Relaxed point defects in B14As3P11 (P3m1)

Each is one defect in a periodic cell, named by the atoms that it adds and removes. Nearby atoms may have rearranged, and its site needn't be the most stable one. Unless it was free, the lattice is the bulk crystal's, which may come from another functional.

One interstitial H atom (As60B280HP220, charge -1), relaxed in r2SCAN+rVV10:
561
Lattice="-6.4491 -11.1702 0 12.8982 -5.5851 0 1.6123 -8.3776 37.4586" pbc="T T T"
As 3.224 -14.894 2.079
As 6.449 -14.895 2.079
As -4.836 -12.103 2.078
As -1.611 -12.102 2.077
As 1.614 -12.101 2.075
As 4.838 -12.103 2.08
As 8.061 -12.102 2.076
As -3.224 -9.31 2.078
As 0.002 -9.31 2.075
As 3.225 -9.309 2.077
As 6.45 -9.31 2.078
As 9.673 -9.31 2.076
As -1.612 -6.517 2.078
As 1.612 -6.516 2.079
As 4.838 -6.516 2.078
As 8.064 -6.516 2.08
As 11.286 -6.517 2.078
As 0 -3.725 2.079
As 3.225 -3.725 2.076
As 6.45 -3.724 2.076
B 4.836 -15.826 2.813
B -3.224 -13.034 2.811
B 0.002 -13.033 2.811
B 3.224 -13.033 2.813
B 6.449 -13.034 2.813
B -4.837 -10.242 2.812
B -1.611 -10.241 2.812
B 1.613 -10.241 2.812
B 4.837 -10.241 2.813
B 8.061 -10.242 2.813
B -3.225 -7.449 2.812
B 0 -7.449 2.812
B 3.225 -7.448 2.812
B 6.449 -7.449 2.813
B 9.674 -7.45 2.813
B -1.613 -4.656 2.812
B 1.613 -4.656 2.814
B 4.838 -4.655 2.813
B 8.061 -4.656 2.814
B -0.001 -1.864 2.812
As 4.839 -15.826 4.883
As -3.223 -13.033 4.881
As 0.001 -13.033 4.881
As 3.226 -13.034 4.882
As 6.451 -13.034 4.882
As -4.834 -10.241 4.882
As -1.609 -10.241 4.882
As 1.616 -10.241 4.882
As 4.84 -10.241 4.882
As 8.064 -10.241 4.882
As -3.223 -7.449 4.881
As 0.001 -7.449 4.881
As 3.227 -7.449 4.881
As 6.45 -7.449 4.882
As 9.675 -7.449 4.882
As -1.609 -4.656 4.882
As 1.615 -4.656 4.883
As 4.84 -4.655 4.882
As 8.064 -4.655 4.883
As 0.001 -1.864 4.881
B 0.003 -14.894 5.617
B 3.227 -14.894 5.618
B 6.452 -14.894 5.617
B -4.835 -12.102 5.616
B -1.61 -12.102 5.616
B 1.614 -12.102 5.617
B 4.839 -12.102 5.617
B 8.064 -12.102 5.617
B -3.221 -9.309 5.617
B 0.004 -9.309 5.617
B 3.228 -9.309 5.617
B 6.453 -9.309 5.618
B 9.677 -9.31 5.617
B -1.61 -6.518 5.616
B 1.615 -6.517 5.616
B 4.839 -6.516 5.617
B 8.063 -6.517 5.617
B 11.287 -6.517 5.617
B 0.003 -3.724 5.617
B 3.228 -3.724 5.617
As 0 -14.895 7.683
As 3.225 -14.895 7.683
As 6.449 -14.895 7.683
As -4.835 -12.103 7.682
As -1.611 -12.103 7.682
As 1.614 -12.103 7.683
As 4.838 -12.102 7.682
As 8.063 -12.103 7.683
As -3.224 -9.31 7.683
As 0.001 -9.31 7.683
As 3.225 -9.31 7.683
As 6.449 -9.31 7.683
As 9.674 -9.31 7.683
As -1.611 -6.517 7.682
As 1.614 -6.517 7.682
As 4.838 -6.517 7.683
As 8.062 -6.517 7.683
As 11.287 -6.517 7.683
As 0 -3.724 7.683
As 3.225 -3.725 7.683
B 1.612 -15.827 8.432
B 4.837 -15.827 8.432
B 8.061 -15.827 8.432
B -3.224 -13.034 8.432
B 0.001 -13.034 8.432
B 3.226 -13.034 8.432
B 6.45 -13.034 8.432
B 9.675 -13.034 8.432
B -1.612 -10.241 8.432
B 1.612 -10.242 8.432
B 4.837 -10.241 8.432
B 8.061 -10.241 8.432
B 11.285 -10.241 8.432
B 0.001 -7.449 8.432
B 3.225 -7.449 8.432
B 6.45 -7.449 8.432
B 9.674 -7.449 8.432
B 12.899 -7.448 8.432
B 1.612 -4.656 8.432
B 4.837 -4.656 8.432
P 6.449 -18.618 10.391
P 1.612 -15.825 10.392
P 4.837 -15.825 10.392
P 8.061 -15.825 10.391
P -3.224 -13.033 10.391
P 0 -13.033 10.391
P 3.225 -13.033 10.391
P 6.45 -13.033 10.391
P 9.674 -13.033 10.391
P -1.612 -10.241 10.391
P 1.612 -10.241 10.391
P 4.837 -10.24 10.391
P 8.061 -10.24 10.391
P 11.286 -10.24 10.391
P 0 -7.448 10.391
P 3.225 -7.448 10.391
P 6.449 -7.448 10.392
P 9.674 -7.448 10.391
P 1.612 -4.655 10.391
P 4.837 -4.655 10.391
B 4.837 -17.686 11.052
B 0 -14.894 11.052
B 3.225 -14.894 11.052
B 6.45 -14.894 11.052
B -4.836 -12.101 11.052
B -1.612 -12.101 11.052
B 1.613 -12.101 11.052
B 4.838 -12.101 11.052
B 8.062 -12.101 11.052
B -3.224 -9.309 11.052
B 0 -9.309 11.052
B 3.225 -9.309 11.052
B 6.449 -9.309 11.052
B 9.674 -9.309 11.052
B -1.612 -6.516 11.052
B 1.612 -6.516 11.052
B 4.837 -6.516 11.052
B 8.062 -6.516 11.052
B 0 -3.724 11.052
B 3.225 -3.724 11.052
P 4.837 -17.686 13.032
P 8.062 -17.686 13.032
P -3.224 -14.894 13.032
P 0 -14.894 13.033
P 3.225 -14.894 13.033
P 6.449 -14.894 13.032
P 9.674 -14.894 13.032
P -1.612 -12.101 13.032
P 1.613 -12.101 13.032
P 4.837 -12.101 13.032
P 8.062 -12.101 13.032
P 11.286 -12.101 13.032
P 0 -9.309 13.032
P 3.225 -9.309 13.033
P 6.449 -9.309 13.033
P 9.674 -9.309 13.032
P 12.899 -9.309 13.032
P 1.613 -6.516 13.032
P 4.837 -6.516 13.032
P 8.062 -6.516 13.032
B 6.449 -18.618 13.693
B -1.612 -15.825 13.693
B 1.612 -15.825 13.693
B 4.837 -15.825 13.693
B 8.061 -15.825 13.693
B -3.225 -13.033 13.693
B 0 -13.033 13.693
B 3.225 -13.033 13.693
B 6.449 -13.033 13.693
B 9.674 -13.033 13.693
B -1.612 -10.241 13.693
B 1.612 -10.24 13.693
B 4.837 -10.241 13.693
B 8.061 -10.24 13.693
B 11.286 -10.24 13.693
B 0 -7.448 13.693
B 3.224 -7.448 13.693
B 6.449 -7.448 13.693
B 9.674 -7.448 13.693
B 1.612 -4.655 13.693
P 6.448 -18.618 15.674
P -1.613 -15.825 15.674
P 1.611 -15.826 15.674
P 4.836 -15.825 15.674
P 8.06 -15.825 15.674
P -3.226 -13.033 15.674
P -0.001 -13.033 15.674
P 3.223 -13.033 15.674
P 6.448 -13.033 15.674
P 9.672 -13.033 15.674
P -1.614 -10.24 15.674
P 1.611 -10.24 15.674
P 4.835 -10.24 15.675
P 8.06 -10.24 15.674
P 11.285 -10.24 15.674
P -0.001 -7.448 15.674
P 3.223 -7.448 15.674
P 6.448 -7.448 15.674
P 9.672 -7.448 15.674
P 1.611 -4.655 15.674
B 1.612 -17.686 16.335
B 4.836 -17.686 16.335
B 8.06 -17.686 16.335
B -3.225 -14.894 16.335
B -0.001 -14.894 16.335
B 3.224 -14.894 16.335
B 6.448 -14.894 16.335
B 9.673 -14.894 16.335
B -1.613 -12.101 16.335
B 1.612 -12.101 16.335
B 4.836 -12.101 16.335
B 8.06 -12.101 16.335
B 11.285 -12.101 16.335
B -0.001 -9.309 16.335
B 3.224 -9.309 16.335
B 6.448 -9.309 16.335
B 9.673 -9.309 16.335
B 12.897 -9.308 16.335
B 1.611 -6.516 16.335
B 4.836 -6.516 16.335
P 6.448 -20.478 18.316
P 1.612 -17.686 18.316
P 4.836 -17.686 18.316
P 8.061 -17.686 18.316
P -3.225 -14.893 18.316
P -0.001 -14.893 18.316
P 3.224 -14.893 18.316
P 6.448 -14.893 18.316
P 9.673 -14.893 18.316
P -1.613 -12.101 18.316
P 1.612 -12.101 18.316
P 4.836 -12.101 18.316
P 8.06 -12.101 18.316
P 11.285 -12.101 18.315
P -0.001 -9.308 18.316
P 3.224 -9.308 18.316
P 6.448 -9.308 18.316
P 9.673 -9.308 18.316
P 1.612 -6.515 18.316
P 4.836 -6.516 18.316
B 3.223 -18.618 18.976
B 6.448 -18.618 18.976
B -1.613 -15.825 18.976
B 1.611 -15.825 18.976
B 4.836 -15.825 18.976
B 8.06 -15.825 18.976
B -3.225 -13.032 18.976
B -0.001 -13.032 18.976
B 3.223 -13.032 18.976
B 6.448 -13.033 18.976
B 9.672 -13.032 18.976
B -1.613 -10.24 18.976
B 1.611 -10.24 18.976
B 4.835 -10.24 18.976
B 8.06 -10.24 18.976
B 11.285 -10.24 18.976
B -0.001 -7.447 18.976
B 3.224 -7.447 18.976
B 6.448 -7.447 18.976
B 1.611 -4.655 18.976
P 3.224 -18.617 20.957
P 6.448 -18.617 20.957
P -4.838 -15.825 20.957
P -1.614 -15.825 20.957
P 1.611 -15.825 20.957
P 4.835 -15.825 20.957
P 8.06 -15.825 20.957
P -3.226 -13.032 20.957
P -0.001 -13.032 20.957
P 3.223 -13.032 20.957
P 6.448 -13.032 20.957
P 9.672 -13.032 20.957
P -1.614 -10.24 20.957
P 1.611 -10.24 20.957
P 4.835 -10.24 20.957
P 8.06 -10.24 20.957
P 11.285 -10.24 20.957
P -0.001 -7.447 20.956
P 3.224 -7.447 20.957
P 6.448 -7.447 20.957
B 6.448 -20.478 21.617
B -1.613 -17.686 21.617
B 1.612 -17.686 21.616
B 4.836 -17.686 21.617
B 8.061 -17.686 21.617
B -3.225 -14.893 21.617
B -0.001 -14.893 21.616
B 3.224 -14.893 21.617
B 6.448 -14.893 21.617
B 9.672 -14.893 21.617
B -1.613 -12.1 21.616
B 1.612 -12.1 21.616
B 4.836 -12.1 21.617
B 8.06 -12.1 21.616
B 11.285 -12.101 21.616
B -0.001 -9.308 21.616
B 3.223 -9.308 21.617
B 6.448 -9.308 21.616
B 9.673 -9.308 21.616
B 1.611 -6.516 21.617
P 6.448 -20.478 23.598
P -1.614 -17.686 23.598
P 1.611 -17.686 23.597
P 4.836 -17.685 23.598
P 8.06 -17.686 23.598
P -3.226 -14.893 23.598
P -0.001 -14.893 23.597
P 3.223 -14.893 23.598
P 6.448 -14.893 23.598
P 9.672 -14.893 23.598
P -1.614 -12.101 23.597
P 1.611 -12.101 23.597
P 4.835 -12.1 23.598
P 8.06 -12.1 23.597
P 11.284 -12.101 23.597
P -0.002 -9.308 23.597
P 3.223 -9.308 23.598
P 6.448 -9.308 23.597
P 9.672 -9.308 23.597
P 1.61 -6.516 23.598
B -0.002 -18.617 24.257
B 3.223 -18.617 24.257
B 6.447 -18.618 24.258
B -4.839 -15.825 24.257
B -1.614 -15.825 24.257
B 1.611 -15.825 24.257
B 4.835 -15.825 24.258
B 8.06 -15.825 24.258
B -3.226 -13.033 24.257
B -0.002 -13.032 24.257
B 3.222 -13.032 24.257
B 6.447 -13.032 24.257
B 9.672 -13.032 24.257
B -1.614 -10.24 24.257
B 1.61 -10.24 24.257
B 4.835 -10.239 24.257
B 8.059 -10.24 24.257
B 11.284 -10.24 24.257
B -0.002 -7.447 24.257
B 3.223 -7.447 24.257
P 4.836 -21.41 26.238
P 8.059 -21.41 26.238
P -0.002 -18.618 26.238
P 3.224 -18.617 26.238
P 6.447 -18.617 26.24
P 9.671 -18.618 26.239
P -1.614 -15.825 26.239
P 1.611 -15.824 26.238
P 4.836 -15.825 26.24
P 8.059 -15.825 26.24
P 11.284 -15.825 26.238
P -0.002 -13.033 26.238
P 3.223 -13.032 26.238
P 6.448 -13.032 26.239
P 9.672 -13.033 26.238
P 12.896 -13.032 26.239
P 1.61 -10.24 26.239
P 4.835 -10.24 26.239
P 8.06 -10.24 26.238
P 3.222 -7.448 26.239
B 3.224 -20.479 26.897
B 6.448 -20.479 26.898
B -1.614 -17.687 26.898
B 1.611 -17.685 26.897
B 4.835 -17.685 26.899
B 8.06 -17.686 26.9
B -3.226 -14.895 26.897
B -0.001 -14.894 26.898
B 3.223 -14.892 26.899
B 6.448 -14.893 26.9
B 9.673 -14.893 26.898
B -1.613 -12.1 26.897
B 1.611 -12.101 26.898
B 4.835 -12.1 26.898
B 8.061 -12.1 26.898
B 11.284 -12.101 26.899
B -0.002 -9.308 26.898
B 3.223 -9.309 26.898
B 6.449 -9.308 26.899
B 1.61 -6.516 26.898
P 3.223 -20.478 28.878
P 6.448 -20.477 28.879
P -4.838 -17.686 28.88
P -1.613 -17.687 28.88
P 1.611 -17.687 28.878
P 4.836 -17.685 28.881
P 8.059 -17.685 28.882
P -3.225 -14.894 28.878
P -0.002 -14.895 28.881
P 3.224 -14.894 28.88
P 6.448 -14.894 28.881
P 9.671 -14.894 28.879
P -1.614 -12.103 28.878
P 1.612 -12.102 28.88
P 4.837 -12.101 28.879
P 8.06 -12.101 28.879
P 11.284 -12.101 28.881
P -0.002 -9.309 28.88
P 3.224 -9.309 28.879
P 6.449 -9.309 28.881
B 4.835 -21.41 29.539
B 8.06 -21.41 29.538
B -3.226 -18.618 29.538
B -0.001 -18.618 29.539
B 3.219 -18.62 29.536
B 6.447 -18.621 29.542
B 9.675 -18.621 29.537
B -1.615 -15.826 29.539
B 1.61 -15.826 29.538
B 4.833 -15.824 29.542
B 8.062 -15.824 29.543
B 11.284 -15.827 29.538
B -0.002 -13.033 29.539
B 3.224 -13.032 29.538
B 6.448 -13.029 29.538
B 9.672 -13.033 29.539
B 12.896 -13.033 29.538
B 1.611 -10.24 29.537
B 4.835 -10.241 29.539
B 8.061 -10.241 29.54
P 4.834 -21.411 31.521
P 8.061 -21.412 31.52
P -3.226 -18.618 31.519
P -0.003 -18.619 31.521
P 3.216 -18.621 31.514
P 6.446 -18.623 31.522
P 9.677 -18.62 31.514
P -1.617 -15.827 31.521
P 1.608 -15.825 31.52
P 4.831 -15.824 31.523
P 8.065 -15.824 31.524
P 11.288 -15.826 31.52
P 0.001 -13.031 31.521
P 3.225 -13.03 31.52
P 6.45 -13.029 31.516
P 9.673 -13.031 31.521
P 12.898 -13.032 31.52
P 1.613 -10.24 31.519
P 4.835 -10.241 31.521
P 8.062 -10.242 31.522
B 8.062 -23.272 32.178
B 0 -20.481 32.178
B 3.222 -20.477 32.177
B 6.447 -20.485 32.178
B 9.673 -20.479 32.178
B -1.614 -17.688 32.178
B 1.608 -17.687 32.176
B 4.838 -17.685 32.178
B 8.055 -17.685 32.179
B 11.287 -17.688 32.176
B -0.004 -14.894 32.177
B 3.218 -14.89 32.178
B 6.448 -14.899 32.179
B 9.68 -14.891 32.178
B 12.9 -14.894 32.177
B 1.614 -12.1 32.178
B 4.838 -12.1 32.178
B 8.059 -12.101 32.178
B 11.285 -12.101 32.178
B 3.225 -9.308 32.178
H 6.446 -16.764 33.376
P 4.884 -17.658 34.135
P 8.008 -17.659 34.136
P 6.451 -14.945 34.139
P 8.063 -23.272 34.16
P 0.001 -20.481 34.159
P 3.226 -20.469 34.16
P 6.447 -20.484 34.161
P 9.667 -20.468 34.16
P -1.611 -17.683 34.158
P 1.618 -17.686 34.158
P 11.278 -17.688 34.159
P -0.005 -14.894 34.159
P 3.219 -14.89 34.16
P 9.678 -14.89 34.16
P 12.9 -14.894 34.159
P 1.612 -12.099 34.159
P 4.845 -12.109 34.16
P 8.055 -12.106 34.16
P 11.284 -12.1 34.16
P 3.227 -9.309 34.159
B 1.616 -21.412 34.813
B 4.835 -21.412 34.816
B 8.06 -21.413 34.815
B -3.223 -18.618 34.815
B 0.001 -18.616 34.814
B 3.234 -18.61 34.811
B 6.445 -18.64 34.832
B 9.659 -18.606 34.812
B -1.622 -15.821 34.815
B 1.607 -15.823 34.816
B 4.819 -15.815 34.83
B 8.079 -15.815 34.832
B 11.289 -15.825 34.816
B -0.004 -13.03 34.815
B 3.222 -13.029 34.815
B 6.452 -13.048 34.813
B 9.674 -13.032 34.816
B 12.897 -13.033 34.816
B 1.613 -10.239 34.816
B 4.836 -10.245 34.815
P 6.448 -24.202 36.802
P 1.613 -21.412 36.799
P 4.835 -21.409 36.801
P 8.06 -21.409 36.801
P -3.225 -18.618 36.8
P -0.001 -18.618 36.799
P 3.226 -18.615 36.789
P 6.447 -18.622 36.804
P 9.67 -18.616 36.79
P -1.616 -15.823 36.8
P 1.611 -15.824 36.801
P 4.833 -15.822 36.803
P 8.065 -15.824 36.804
P 11.285 -15.825 36.801
P -0.001 -13.032 36.801
P 3.225 -13.033 36.8
P 6.449 -13.036 36.791
P 9.673 -13.033 36.801
P 1.612 -10.24 36.801
P 4.836 -10.242 36.799
B 4.835 -23.27 37.446
B 8.061 -23.27 37.446
B 0 -20.479 37.444
B 3.223 -20.474 37.442
B 9.672 -20.474 37.444
B -1.613 -17.685 37.445
B 1.614 -17.687 37.442
B 4.836 -17.685 37.446
B 8.06 -17.687 37.447
B 11.282 -17.688 37.443
B -0.001 -14.894 37.445
B 3.224 -14.893 37.45
B 6.45 -14.894 37.447
B 12.898 -14.894 37.445
B 1.613 -12.102 37.445
B 4.84 -12.103 37.444
B 8.058 -12.103 37.444
B 3.225 -9.308 37.445
B 6.448 -20.479 37.45
B 9.674 -14.893 37.45
